Relaxed structures from a DFT study of an adlayer of BH on Ni(111)

They can include metastable forms and reference structures, such as a clean host or a free molecule. Learned potentials proposed many of the starting structures, and made any amorphous part.

A slab (B8H8Ni64, net moment 30.8 μB), relaxed in rev-vdW-DF2 with the first 32 atoms held:
80
Lattice="9.8909 0 0 -4.9455 8.5658 0 0 0 22.5" pbc="T T F"
Ni 0 0 6
Ni 2.473 0 6
Ni 4.946 0 6
Ni 7.418 0 6
Ni -1.236 2.141 6
Ni 1.236 2.141 6
Ni 3.709 2.141 6
Ni 6.182 2.141 6
Ni -2.473 4.283 6
Ni 0 4.283 6
Ni 2.473 4.283 6
Ni 4.946 4.283 6
Ni -3.709 6.424 6
Ni -1.236 6.424 6
Ni 1.236 6.424 6
Ni 3.709 6.424 6
Ni 0 1.428 8.019
Ni 2.473 1.428 8.019
Ni 4.946 1.428 8.019
Ni 7.418 1.428 8.019
Ni -1.236 3.569 8.019
Ni 1.236 3.569 8.019
Ni 3.709 3.569 8.019
Ni 6.182 3.569 8.019
Ni -2.473 5.71 8.019
Ni 0 5.71 8.019
Ni 2.473 5.71 8.019
Ni 4.946 5.71 8.019
Ni -3.709 7.852 8.019
Ni -1.236 7.852 8.019
Ni 1.236 7.852 8.019
Ni 3.709 7.852 8.019
Ni 1.237 0.707 10.034
Ni 3.716 0.704 10.047
Ni 6.184 0.705 10.038
Ni 8.672 0.714 10.036
Ni 4.941 2.846 10.025
Ni 0.016 2.852 10.011
Ni 2.482 2.853 10.046
Ni 7.429 2.861 10.037
Ni -1.234 4.988 10.038
Ni 1.254 4.997 10.036
Ni 3.71 4.99 10.034
Ni 6.189 4.987 10.047
Ni -2.477 7.129 10.026
Ni 0.011 7.144 10.037
Ni 2.489 7.135 10.012
Ni 4.954 7.136 10.046
Ni 4.964 0.006 12.064
Ni 7.449 0.015 12.088
Ni 1.259 2.147 12.106
Ni 3.731 2.119 12.091
Ni 6.226 2.132 12.094
Ni -1.214 2.153 12.104
Ni -2.454 4.289 12.064
Ni 0.03 4.298 12.087
Ni 2.498 4.272 12.115
Ni 4.978 4.267 12.108
Ni -3.687 6.402 12.091
Ni -1.192 6.415 12.094
Ni 1.259 6.436 12.104
Ni 3.732 6.43 12.107
Ni -2.44 8.55 12.108
Ni -4.92 8.555 12.115
B 1.312 0.728 13.465
B 7.445 1.426 13.475
B 5.001 2.811 13.452
B 0.034 2.908 13.47
B 3.785 5.011 13.465
B 0.027 5.709 13.475
B -2.417 7.094 13.452
B 2.507 7.191 13.47
H 4.923 2.704 14.645
H -2.495 6.987 14.645
H 1.199 0.669 14.659
H 7.463 1.427 14.674
H -0.006 2.937 14.668
H 3.672 4.952 14.659
H 0.045 5.71 14.674
H 2.467 7.219 14.668

A slab (B8H8Ni64, net moment 31 μB), relaxed in rev-vdW-DF2 with the first 32 atoms held:
80
Lattice="9.8909 0 0 -4.9455 8.5658 0 0 0 22.5" pbc="T T F"
Ni 0 0 6
Ni 2.473 0 6
Ni 4.946 0 6
Ni 7.418 0 6
Ni -1.236 2.141 6
Ni 1.236 2.141 6
Ni 3.709 2.141 6
Ni 6.182 2.141 6
Ni -2.473 4.283 6
Ni 0 4.283 6
Ni 2.473 4.283 6
Ni 4.946 4.283 6
Ni -3.709 6.424 6
Ni -1.236 6.424 6
Ni 1.236 6.424 6
Ni 3.709 6.424 6
Ni 0 1.428 8.019
Ni 2.473 1.428 8.019
Ni 4.946 1.428 8.019
Ni 7.418 1.428 8.019
Ni -1.236 3.569 8.019
Ni 1.236 3.569 8.019
Ni 3.709 3.569 8.019
Ni 6.182 3.569 8.019
Ni -2.473 5.71 8.019
Ni 0 5.71 8.019
Ni 2.473 5.71 8.019
Ni 4.946 5.71 8.019
Ni -3.709 7.852 8.019
Ni -1.236 7.852 8.019
Ni 1.236 7.852 8.019
Ni 3.709 7.852 8.019
Ni 1.24 0.702 10.041
Ni 3.724 0.707 10.043
Ni 6.181 0.706 10.043
Ni 8.665 0.703 10.043
Ni 0.009 2.842 10.009
Ni 2.48 2.858 10.044
Ni 4.955 2.863 10.024
Ni 7.426 2.858 10.044
Ni -1.235 4.984 10.039
Ni 1.249 4.985 10.039
Ni 3.712 4.995 10.05
Ni -2.467 7.134 10.015
Ni 0.008 7.143 10.039
Ni 2.484 7.134 10.014
Ni 4.953 7.144 10.037
Ni 6.193 4.996 10.05
Ni -1.224 2.125 12.101
Ni 1.259 2.124 12.102
Ni 3.723 2.127 12.109
Ni 6.203 2.125 12.113
Ni -2.468 4.274 12.068
Ni 0.015 4.258 12.102
Ni 2.501 4.275 12.07
Ni 4.962 4.272 12.092
Ni -3.679 6.41 12.109
Ni -1.207 6.395 12.093
Ni 1.239 6.398 12.091
Ni 3.712 6.41 12.113
Ni -4.929 8.55 12.136
Ni 0.016 8.547 12.076
Ni -2.443 8.561 12.107
Ni 2.475 8.56 12.107
B 2.49 1.421 13.484
B 7.439 1.423 13.485
B 0.021 2.82 13.475
B 4.96 2.845 13.46
B 0.015 5.682 13.476
B -2.404 7.111 13.472
B 2.438 7.108 13.472
B 4.964 7.061 13.473
H 2.49 1.412 14.684
H 7.448 1.411 14.684
H 0.02 2.824 14.675
H 4.959 2.943 14.657
H 0.021 5.673 14.675
H -2.358 7.132 14.67
H 2.392 7.127 14.671
H 4.965 7.191 14.666

A slab (B10H10Ni64, net moment 29 μB), relaxed in rev-vdW-DF2 with the first 32 atoms held:
84
Lattice="9.8909 0 0 -4.9455 8.5658 0 0 0 22.5" pbc="T T F"
Ni 0 0 6
Ni 2.473 0 6
Ni 4.946 0 6
Ni 7.418 0 6
Ni -1.236 2.141 6
Ni 1.236 2.141 6
Ni 3.709 2.141 6
Ni 6.182 2.141 6
Ni -2.473 4.283 6
Ni 0 4.283 6
Ni 2.473 4.283 6
Ni 4.946 4.283 6
Ni -3.709 6.424 6
Ni -1.236 6.424 6
Ni 1.236 6.424 6
Ni 3.709 6.424 6
Ni 0 1.428 8.019
Ni 2.473 1.428 8.019
Ni 4.946 1.428 8.019
Ni 7.418 1.428 8.019
Ni -1.236 3.569 8.019
Ni 1.236 3.569 8.019
Ni 3.709 3.569 8.019
Ni 6.182 3.569 8.019
Ni -2.473 5.71 8.019
Ni 0 5.71 8.019
Ni 2.473 5.71 8.019
Ni 4.946 5.71 8.019
Ni -3.709 7.852 8.019
Ni -1.236 7.852 8.019
Ni 1.236 7.852 8.019
Ni 3.709 7.852 8.019
Ni 1.245 0.701 10.04
Ni 6.185 0.708 10.025
Ni 8.667 0.706 10.028
Ni 0.009 2.85 9.996
Ni 2.483 2.859 10.038
Ni 4.948 2.856 10.017
Ni 7.425 2.854 10.024
Ni 1.248 4.991 10.032
Ni -2.464 7.136 10.042
Ni 2.485 7.131 10.019
Ni 4.946 7.14 10.039
Ni 3.722 0.708 10.053
Ni -1.238 4.994 10.051
Ni 3.709 4.996 10.055
Ni 6.183 4.986 10.05
Ni 0.003 7.138 10.053
Ni 0.022 0.001 12.102
Ni 7.428 0.022 12.074
Ni -1.224 2.135 12.075
Ni 1.247 2.13 12.074
Ni 3.723 2.134 12.126
Ni 6.212 2.128 12.071
Ni -2.464 4.275 12.116
Ni 0.02 4.251 12.078
Ni 2.477 4.276 12.127
Ni 4.957 4.251 12.144
Ni -3.688 6.412 12.09
Ni 1.249 6.411 12.086
Ni 0.021 8.551 12.133
Ni 2.501 0.014 12.155
Ni -1.215 6.401 12.202
Ni 3.72 6.436 12.192
B 7.436 1.442 13.46
B 2.429 1.496 13.494
B 0.018 2.824 13.456
B 5.028 2.776 13.485
B 3.713 4.947 13.503
B 0.136 5.597 13.49
B -2.556 5.671 13.498
B 2.37 7.231 13.481
B 5.065 7.172 13.484
B -1.205 7.885 13.52
H 7.458 1.443 14.659
H 2.422 1.555 14.692
H 5.038 2.718 14.683
H 0.001 2.819 14.655
H 3.598 4.861 14.695
H -2.614 5.523 14.688
H 0.203 5.552 14.686
H 2.307 7.276 14.678
H 5.12 7.322 14.674
H -1.085 7.97 14.711

A slab (B10H10Ni64, net moment 30 μB), relaxed in rev-vdW-DF2 with the first 32 atoms held:
84
Lattice="9.8909 0 0 -4.9455 8.5658 0 0 0 22.5" pbc="T T F"
Ni 0 0 6
Ni 2.473 0 6
Ni 4.946 0 6
Ni 7.418 0 6
Ni -1.236 2.141 6
Ni 1.236 2.141 6
Ni 3.709 2.141 6
Ni 6.182 2.141 6
Ni -2.473 4.283 6
Ni 0 4.283 6
Ni 2.473 4.283 6
Ni 4.946 4.283 6
Ni -3.709 6.424 6
Ni -1.236 6.424 6
Ni 1.236 6.424 6
Ni 3.709 6.424 6
Ni 0 1.428 8.019
Ni 2.473 1.428 8.019
Ni 4.946 1.428 8.019
Ni 7.418 1.428 8.019
Ni -1.236 3.569 8.019
Ni 1.236 3.569 8.019
Ni 3.709 3.569 8.019
Ni 6.182 3.569 8.019
Ni -2.473 5.71 8.019
Ni 0 5.71 8.019
Ni 2.473 5.71 8.019
Ni 4.946 5.71 8.019
Ni -3.709 7.852 8.019
Ni -1.236 7.852 8.019
Ni 1.236 7.852 8.019
Ni 3.709 7.852 8.019
Ni 6.173 0.701 10.049
Ni 8.675 0.705 10.049
Ni 0.007 2.851 9.992
Ni 2.483 2.86 10.03
Ni 4.956 2.852 10.005
Ni 7.427 2.869 10.049
Ni 1.251 4.992 10.031
Ni 3.708 4.989 10.037
Ni 6.19 4.981 10.046
Ni -2.463 7.134 10.031
Ni 2.483 7.136 10.004
Ni 4.943 7.144 10.046
Ni 1.234 0.703 10.053
Ni 3.724 0.705 10.055
Ni -1.239 4.987 10.053
Ni 0.008 7.145 10.055
Ni 6.15 6.39 12.017
Ni 7.441 0.013 12.082
Ni 2.488 0.064 12.111
Ni -1.218 2.134 12.089
Ni 6.221 2.128 12.082
Ni 1.242 2.156 12.066
Ni 3.744 2.152 12.082
Ni 0.032 4.249 12.067
Ni 2.488 4.275 12.136
Ni 4.959 4.258 12.11
Ni -1.152 6.376 12.108
Ni 1.281 6.425 12.081
Ni 3.713 6.421 12.114
Ni -2.467 4.313 12.17
Ni -4.902 8.529 12.165
Ni -0.007 8.543 12.168
B 7.444 1.427 13.468
B 2.48 1.563 13.466
B 0.023 2.842 13.46
B 5.017 2.792 13.468
B 3.755 5.001 13.471
B 0.139 5.619 13.464
B 2.475 7.203 13.469
B -2.514 6.06 13.586
B -3.408 7.605 13.592
B -1.599 7.618 13.645
H -2.563 5.228 14.466
H -4.141 7.977 14.481
H -0.946 8 14.584
H 7.458 1.427 14.668
H 2.481 1.647 14.661
H 0.012 2.837 14.659
H 5.027 2.755 14.667
H 3.681 4.958 14.669
H 0.214 5.574 14.659
H 2.448 7.23 14.667

A slab (B10H10Ni64, net moment 28.9 μB), relaxed in rev-vdW-DF2 with the first 32 atoms held:
84
Lattice="9.8909 0 0 -4.9455 8.5658 0 0 0 22.5" pbc="T T F"
Ni 0 0 6
Ni 2.473 0 6
Ni 4.946 0 6
Ni 7.418 0 6
Ni -1.236 2.141 6
Ni 1.236 2.141 6
Ni 3.709 2.141 6
Ni 6.182 2.141 6
Ni -2.473 4.283 6
Ni 0 4.283 6
Ni 2.473 4.283 6
Ni 4.946 4.283 6
Ni -3.709 6.424 6
Ni -1.236 6.424 6
Ni 1.236 6.424 6
Ni 3.709 6.424 6
Ni 0 1.428 8.019
Ni 2.473 1.428 8.019
Ni 4.946 1.428 8.019
Ni 7.418 1.428 8.019
Ni -1.236 3.569 8.019
Ni 1.236 3.569 8.019
Ni 3.709 3.569 8.019
Ni 6.182 3.569 8.019
Ni -2.473 5.71 8.019
Ni 0 5.71 8.019
Ni 2.473 5.71 8.019
Ni 4.946 5.71 8.019
Ni -3.709 7.852 8.019
Ni -1.236 7.852 8.019
Ni 1.236 7.852 8.019
Ni 3.709 7.852 8.019
Ni 1.242 0.702 10.038
Ni 6.183 0.708 10.027
Ni 8.664 0.706 10.029
Ni 0.006 2.851 9.996
Ni 2.481 2.859 10.032
Ni 4.95 2.859 10.024
Ni 7.421 2.857 10.028
Ni -1.237 4.998 10.037
Ni 1.25 4.992 10.032
Ni 6.185 4.987 10.044
Ni -2.468 7.134 10.038
Ni 2.485 7.129 10.023
Ni 4.945 7.137 10.043
Ni 3.72 0.708 10.051
Ni 3.715 4.993 10.065
Ni 0.007 7.141 10.051
Ni 0.02 0.006 12.102
Ni 2.492 0.003 12.147
Ni 7.423 0.014 12.078
Ni -1.222 2.134 12.079
Ni 1.241 2.133 12.071
Ni 3.708 2.132 12.109
Ni 6.213 2.115 12.077
Ni -2.441 4.272 12.099
Ni 0.01 4.262 12.071
Ni 2.476 4.269 12.112
Ni -3.679 6.423 12.093
Ni -1.21 6.414 12.147
Ni 1.239 6.403 12.105
Ni 4.975 4.254 12.204
Ni 3.712 6.44 12.202
Ni 0.01 8.556 12.151
B 7.446 1.43 13.464
B 2.424 1.485 13.484
B 4.993 2.682 13.494
B 0.014 2.842 13.453
B 3.651 4.946 13.52
B 6.324 5.059 13.489
B 0.037 5.612 13.483
B 2.362 7.232 13.493
B 5.087 7.197 13.489
B -1.238 7.832 13.504
H 7.472 1.437 14.663
H 2.413 1.53 14.682
H 4.993 2.595 14.69
H 0.007 2.839 14.652
H 3.508 4.862 14.708
H 6.48 5.002 14.677
H 0.073 5.574 14.681
H 2.285 7.279 14.688
H 5.118 7.358 14.678
H -1.155 7.88 14.7

A slab (B10H10Ni64, net moment 28.6 μB), relaxed in rev-vdW-DF2 with the first 32 atoms held:
84
Lattice="9.8909 0 0 -4.9455 8.5658 0 0 0 22.5" pbc="T T F"
Ni 0 0 6
Ni 2.473 0 6
Ni 4.946 0 6
Ni 7.418 0 6
Ni -1.236 2.141 6
Ni 1.236 2.141 6
Ni 3.709 2.141 6
Ni 6.182 2.141 6
Ni -2.473 4.283 6
Ni 0 4.283 6
Ni 2.473 4.283 6
Ni 4.946 4.283 6
Ni -3.709 6.424 6
Ni -1.236 6.424 6
Ni 1.236 6.424 6
Ni 3.709 6.424 6
Ni 0 1.428 8.019
Ni 2.473 1.428 8.019
Ni 4.946 1.428 8.019
Ni 7.418 1.428 8.019
Ni -1.236 3.569 8.019
Ni 1.236 3.569 8.019
Ni 3.709 3.569 8.019
Ni 6.182 3.569 8.019
Ni -2.473 5.71 8.019
Ni 0 5.71 8.019
Ni 2.473 5.71 8.019
Ni 4.946 5.71 8.019
Ni -3.709 7.852 8.019
Ni -1.236 7.852 8.019
Ni 1.236 7.852 8.019
Ni 3.709 7.852 8.019
Ni 1.245 0.708 10.039
Ni 3.72 0.711 10.048
Ni 6.182 0.704 10.041
Ni 8.662 0.705 10.032
Ni 0.011 2.855 10.009
Ni 2.481 2.864 10.045
Ni 4.947 2.854 10.019
Ni 7.422 2.852 10.021
Ni 1.243 4.99 10.028
Ni 3.714 4.995 10.039
Ni -2.467 7.139 10.042
Ni 0.003 7.13 10.042
Ni 2.486 7.13 10.041
Ni 4.953 7.141 10.034
Ni -1.232 4.989 10.053
Ni 6.185 4.988 10.053
Ni 0.014 0.004 12.092
Ni 2.5 0.019 12.145
Ni 7.428 0.012 12.125
Ni -1.227 2.134 12.065
Ni 1.253 2.127 12.091
Ni 3.726 2.133 12.121
Ni 6.209 2.135 12.089
Ni -2.457 4.276 12.101
Ni 0.014 4.259 12.115
Ni 4.955 4.252 12.132
Ni -3.692 6.415 12.129
Ni -1.247 6.408 12.142
Ni 1.252 6.421 12.098
Ni 3.741 6.433 12.138
Ni 2.483 4.3 12.155
Ni 0.021 8.524 12.167
B 2.457 1.477 13.497
B 7.469 1.485 13.475
B -0.015 2.782 13.465
B 5.007 2.8 13.489
B 1.192 5.031 13.493
B 3.755 5.007 13.51
B -2.481 5.654 13.488
B 4.984 7.189 13.478
B -1.248 7.822 13.524
B 1.32 7.791 13.504
H 2.452 1.534 14.696
H 7.484 1.515 14.673
H 5.019 2.744 14.688
H -0.024 2.751 14.664
H 3.761 5.008 14.71
H 1.152 5.062 14.691
H -2.512 5.499 14.679
H 5.019 7.342 14.669
H -1.248 7.822 14.724
H 1.365 7.755 14.702

A slab (B12H12Ni64, net moment 28 μB), relaxed in rev-vdW-DF2 with the first 32 atoms held:
88
Lattice="9.8909 0 0 -4.9455 8.5658 0 0 0 22.5" pbc="T T F"
Ni 0 0 6
Ni 2.473 0 6
Ni 4.946 0 6
Ni 7.418 0 6
Ni -1.236 2.141 6
Ni 1.236 2.141 6
Ni 3.709 2.141 6
Ni 6.182 2.141 6
Ni -2.473 4.283 6
Ni 0 4.283 6
Ni 2.473 4.283 6
Ni 4.946 4.283 6
Ni -3.709 6.424 6
Ni -1.236 6.424 6
Ni 1.236 6.424 6
Ni 3.709 6.424 6
Ni 0 1.428 8.019
Ni 2.473 1.428 8.019
Ni 4.946 1.428 8.019
Ni 7.418 1.428 8.019
Ni -1.236 3.569 8.019
Ni 1.236 3.569 8.019
Ni 3.709 3.569 8.019
Ni 6.182 3.569 8.019
Ni -2.473 5.71 8.019
Ni 0 5.71 8.019
Ni 2.473 5.71 8.019
Ni 4.946 5.71 8.019
Ni -3.709 7.852 8.019
Ni -1.236 7.852 8.019
Ni 1.236 7.852 8.019
Ni 3.709 7.852 8.019
Ni 1.242 0.711 10.032
Ni 3.711 0.71 10.036
Ni 6.19 0.715 10.036
Ni 8.654 0.717 10.037
Ni -0.004 2.849 10.016
Ni 7.424 2.845 10.036
Ni 2.481 2.863 10.037
Ni 4.957 2.851 10.027
Ni -1.232 4.997 10.033
Ni 1.251 4.993 10.037
Ni 3.707 4.991 10.047
Ni 6.18 4.992 10.033
Ni 0.001 7.134 10.036
Ni 2.478 7.145 10.028
Ni 4.944 7.131 10.033
Ni -2.467 7.138 10.056
Ni 1.263 2.143 12.075
Ni 3.712 2.131 12.093
Ni -2.465 4.289 12.072
Ni 0.026 4.284 12.076
Ni 4.96 4.279 12.123
Ni -3.698 6.417 12.115
Ni 1.24 6.416 12.093
Ni 3.728 6.418 12.124
Ni -4.92 8.548 12.072
Ni -0.001 8.554 12.086
Ni 2.476 0.005 12.204
Ni -1.195 2.149 12.172
Ni 6.193 2.14 12.153
Ni 2.489 4.282 12.178
Ni -1.22 6.404 12.2
Ni 2.492 8.555 12.157
B 6.127 0.663 13.505
B 8.762 0.651 13.505
B 2.467 1.569 13.504
B 0.159 2.93 13.486
B 4.893 2.858 13.499
B 7.431 2.946 13.503
B 3.782 5.024 13.502
B -2.557 5.612 13.505
B 0.124 5.62 13.503
B 2.467 7.061 13.5
B -3.824 7.807 13.507
B -1.14 7.893 13.535
H 6.083 0.637 14.701
H 8.81 0.638 14.702
H 2.469 1.632 14.701
H 4.836 2.839 14.694
H 0.209 2.963 14.682
H 7.444 2.999 14.7
H 3.716 4.981 14.699
H -2.594 5.567 14.702
H 0.18 5.585 14.699
H 2.424 7.023 14.696
H -3.873 7.792 14.705
H -1.098 7.917 14.732

A slab (B12H12Ni64, net moment 28.2 μB), relaxed in rev-vdW-DF2 with the first 32 atoms held:
88
Lattice="9.8909 0 0 -4.9455 8.5658 0 0 0 22.5" pbc="T T F"
Ni 0 0 6
Ni 2.473 0 6
Ni 4.946 0 6
Ni 7.418 0 6
Ni -1.236 2.141 6
Ni 1.236 2.141 6
Ni 3.709 2.141 6
Ni 6.182 2.141 6
Ni -2.473 4.283 6
Ni 0 4.283 6
Ni 2.473 4.283 6
Ni 4.946 4.283 6
Ni -3.709 6.424 6
Ni -1.236 6.424 6
Ni 1.236 6.424 6
Ni 3.709 6.424 6
Ni 0 1.428 8.019
Ni 2.473 1.428 8.019
Ni 4.946 1.428 8.019
Ni 7.418 1.428 8.019
Ni -1.236 3.569 8.019
Ni 1.236 3.569 8.019
Ni 3.709 3.569 8.019
Ni 6.182 3.569 8.019
Ni -2.473 5.71 8.019
Ni 0 5.71 8.019
Ni 2.473 5.71 8.019
Ni 4.946 5.71 8.019
Ni -3.709 7.852 8.019
Ni -1.236 7.852 8.019
Ni 1.236 7.852 8.019
Ni 3.709 7.852 8.019
Ni 1.242 0.709 10.036
Ni 3.712 0.708 10.037
Ni 6.192 0.715 10.043
Ni 8.652 0.715 10.045
Ni -0.009 2.846 10.019
Ni 4.962 2.845 10.017
Ni 7.422 2.846 10.043
Ni 2.477 2.863 10.042
Ni -1.234 4.997 10.036
Ni 1.249 4.989 10.041
Ni 3.704 4.989 10.042
Ni 6.188 4.997 10.037
Ni 0.001 7.136 10.036
Ni 4.952 7.136 10.036
Ni 2.476 7.15 10.019
Ni -2.469 7.136 10.066
Ni 1.259 2.137 12.082
Ni 3.714 2.141 12.081
Ni -2.46 4.282 12.093
Ni 0.022 4.279 12.082
Ni 2.484 4.276 12.124
Ni 4.948 4.279 12.082
Ni 1.25 6.407 12.082
Ni 3.724 6.406 12.082
Ni -4.922 8.552 12.093
Ni 0.007 8.555 12.093
Ni 2.487 0.01 12.197
Ni -1.204 2.142 12.182
Ni 6.178 2.143 12.175
Ni -1.208 6.407 12.191
Ni 6.18 6.407 12.197
Ni 2.488 8.536 12.182
B 6.126 0.664 13.522
B 8.75 0.658 13.524
B 2.486 1.584 13.501
B 0.157 2.924 13.492
B 4.835 2.919 13.49
B 7.433 2.928 13.522
B -2.456 5.608 13.535
B 0.145 5.627 13.499
B 4.817 5.621 13.501
B 2.491 6.966 13.492
B -3.778 7.892 13.538
B -1.14 7.888 13.536
H 6.08 0.635 14.719
H 8.796 0.631 14.721
H 2.495 1.651 14.697
H 0.216 2.961 14.688
H 4.776 2.953 14.687
H 7.435 2.983 14.719
H -2.455 5.554 14.732
H 0.208 5.59 14.695
H 4.762 5.58 14.697
H 2.488 6.897 14.688
H -3.815 7.913 14.735
H -1.093 7.914 14.732

A slab (B12H12Ni64, net moment 28 μB), relaxed in rev-vdW-DF2 with the first 32 atoms held:
88
Lattice="9.8909 0 0 -4.9455 8.5658 0 0 0 22.5" pbc="T T F"
Ni 0 0 6
Ni 2.473 0 6
Ni 4.946 0 6
Ni 7.418 0 6
Ni -1.236 2.141 6
Ni 1.236 2.141 6
Ni 3.709 2.141 6
Ni 6.182 2.141 6
Ni -2.473 4.283 6
Ni 0 4.283 6
Ni 2.473 4.283 6
Ni 4.946 4.283 6
Ni -3.709 6.424 6
Ni -1.236 6.424 6
Ni 1.236 6.424 6
Ni 3.709 6.424 6
Ni 0 1.428 8.019
Ni 2.473 1.428 8.019
Ni 4.946 1.428 8.019
Ni 7.418 1.428 8.019
Ni -1.236 3.569 8.019
Ni 1.236 3.569 8.019
Ni 3.709 3.569 8.019
Ni 6.182 3.569 8.019
Ni -2.473 5.71 8.019
Ni 0 5.71 8.019
Ni 2.473 5.71 8.019
Ni 4.946 5.71 8.019
Ni -3.709 7.852 8.019
Ni -1.236 7.852 8.019
Ni 1.236 7.852 8.019
Ni 3.709 7.852 8.019
Ni 1.238 0.705 10.031
Ni 3.714 0.711 10.034
Ni 6.192 0.714 10.038
Ni 8.657 0.715 10.046
Ni -0.004 2.848 10.011
Ni 7.423 2.845 10.036
Ni 2.479 2.861 10.031
Ni 4.955 2.851 10.03
Ni -1.233 4.998 10.028
Ni 1.249 4.994 10.026
Ni 6.175 4.987 10.031
Ni -2.464 7.139 10.037
Ni 0.005 7.136 10.03
Ni 2.484 7.145 10.033
Ni 4.943 7.135 10.024
Ni 3.708 4.995 10.052
Ni 2.494 0.007 12.148
Ni 1.262 2.128 12.063
Ni 3.702 2.13 12.104
Ni -2.463 4.297 12.074
Ni 0.025 4.283 12.065
Ni 2.474 4.278 12.143
Ni 4.952 4.269 12.14
Ni -3.674 6.413 12.066
Ni 1.24 6.41 12.074
Ni -4.909 8.552 12.102
Ni 0.003 8.551 12.101
Ni 6.189 2.142 12.157
Ni -1.199 2.162 12.165
Ni -1.218 6.412 12.181
Ni 3.742 6.423 12.17
Ni 2.49 8.562 12.165
B 6.132 0.672 13.517
B 8.763 0.705 13.515
B 2.434 1.489 13.488
B 4.89 2.84 13.51
B 0.171 2.925 13.474
B 7.425 2.958 13.503
B 3.716 4.966 13.511
B 0.12 5.628 13.486
B -2.549 5.665 13.489
B 2.402 7.067 13.508
B 5.11 7.146 13.492
B -1.207 7.89 13.519
H 6.069 0.648 14.711
H 8.793 0.695 14.711
H 2.424 1.528 14.686
H 4.823 2.808 14.704
H 0.23 2.97 14.669
H 7.44 3.021 14.698
H 3.594 4.88 14.7
H -2.602 5.622 14.685
H 0.163 5.59 14.682
H 2.347 7.03 14.702
H 5.175 7.14 14.688
H -1.181 7.926 14.716

A slab (B12H12Ni64, net moment 28 μB), relaxed in rev-vdW-DF2 with the first 32 atoms held:
88
Lattice="9.8909 0 0 -4.9455 8.5658 0 0 0 22.5" pbc="T T F"
Ni 0 0 6
Ni 2.473 0 6
Ni 4.946 0 6
Ni 7.418 0 6
Ni -1.236 2.141 6
Ni 1.236 2.141 6
Ni 3.709 2.141 6
Ni 6.182 2.141 6
Ni -2.473 4.283 6
Ni 0 4.283 6
Ni 2.473 4.283 6
Ni 4.946 4.283 6
Ni -3.709 6.424 6
Ni -1.236 6.424 6
Ni 1.236 6.424 6
Ni 3.709 6.424 6
Ni 0 1.428 8.019
Ni 2.473 1.428 8.019
Ni 4.946 1.428 8.019
Ni 7.418 1.428 8.019
Ni -1.236 3.569 8.019
Ni 1.236 3.569 8.019
Ni 3.709 3.569 8.019
Ni 6.182 3.569 8.019
Ni -2.473 5.71 8.019
Ni 0 5.71 8.019
Ni 2.473 5.71 8.019
Ni 4.946 5.71 8.019
Ni -3.709 7.852 8.019
Ni -1.236 7.852 8.019
Ni 1.236 7.852 8.019
Ni 3.709 7.852 8.019
Ni 1.241 0.714 10.033
Ni 3.721 0.707 10.03
Ni 8.655 0.713 10.038
Ni 2.475 2.851 10.033
Ni 4.951 2.865 10.021
Ni 7.425 2.854 10.033
Ni -1.232 4.992 10.033
Ni 1.237 4.997 10.038
Ni 3.72 4.993 10.026
Ni 6.179 4.998 10.044
Ni -2.479 7.129 10.021
Ni 2.481 7.134 10.038
Ni 4.954 7.131 10.026
Ni 6.179 0.708 10.053
Ni 0.005 2.852 10.06
Ni 0.003 7.143 10.052
Ni 3.727 2.122 12.075
Ni 6.194 2.14 12.094
Ni -2.458 4.274 12.088
Ni 2.479 4.278 12.071
Ni -1.229 6.415 12.094
Ni 1.246 6.425 12.137
Ni 3.711 6.423 12.088
Ni -4.938 8.563 12.071
Ni -2.447 8.56 12.075
Ni 2.476 8.557 12.137
Ni -1.227 2.127 12.173
Ni 1.273 2.12 12.186
Ni 0.017 4.282 12.174
Ni 4.944 4.266 12.19
Ni -3.696 6.434 12.19
Ni 0.018 8.555 12.19
B 0.007 1.31 13.518
B 2.633 1.335 13.494
B 7.344 1.414 13.514
B 4.945 2.709 13.496
B -1.305 3.609 13.521
B 1.342 3.622 13.518
B 6.276 4.942 13.523
B 3.596 5.038 13.489
B -0.025 5.783 13.514
B -2.346 7.212 13.496
B 4.853 7.216 13.489
B 1.297 7.817 13.522
H 0.023 1.259 14.714
H 2.684 1.306 14.69
H 7.293 1.432 14.71
H 4.935 2.647 14.693
H -1.341 3.629 14.718
H 1.394 3.634 14.715
H 6.314 4.921 14.72
H 3.538 5.056 14.686
H -0.066 5.817 14.71
H -2.299 7.25 14.693
H 4.809 7.257 14.686
H 1.228 7.857 14.718
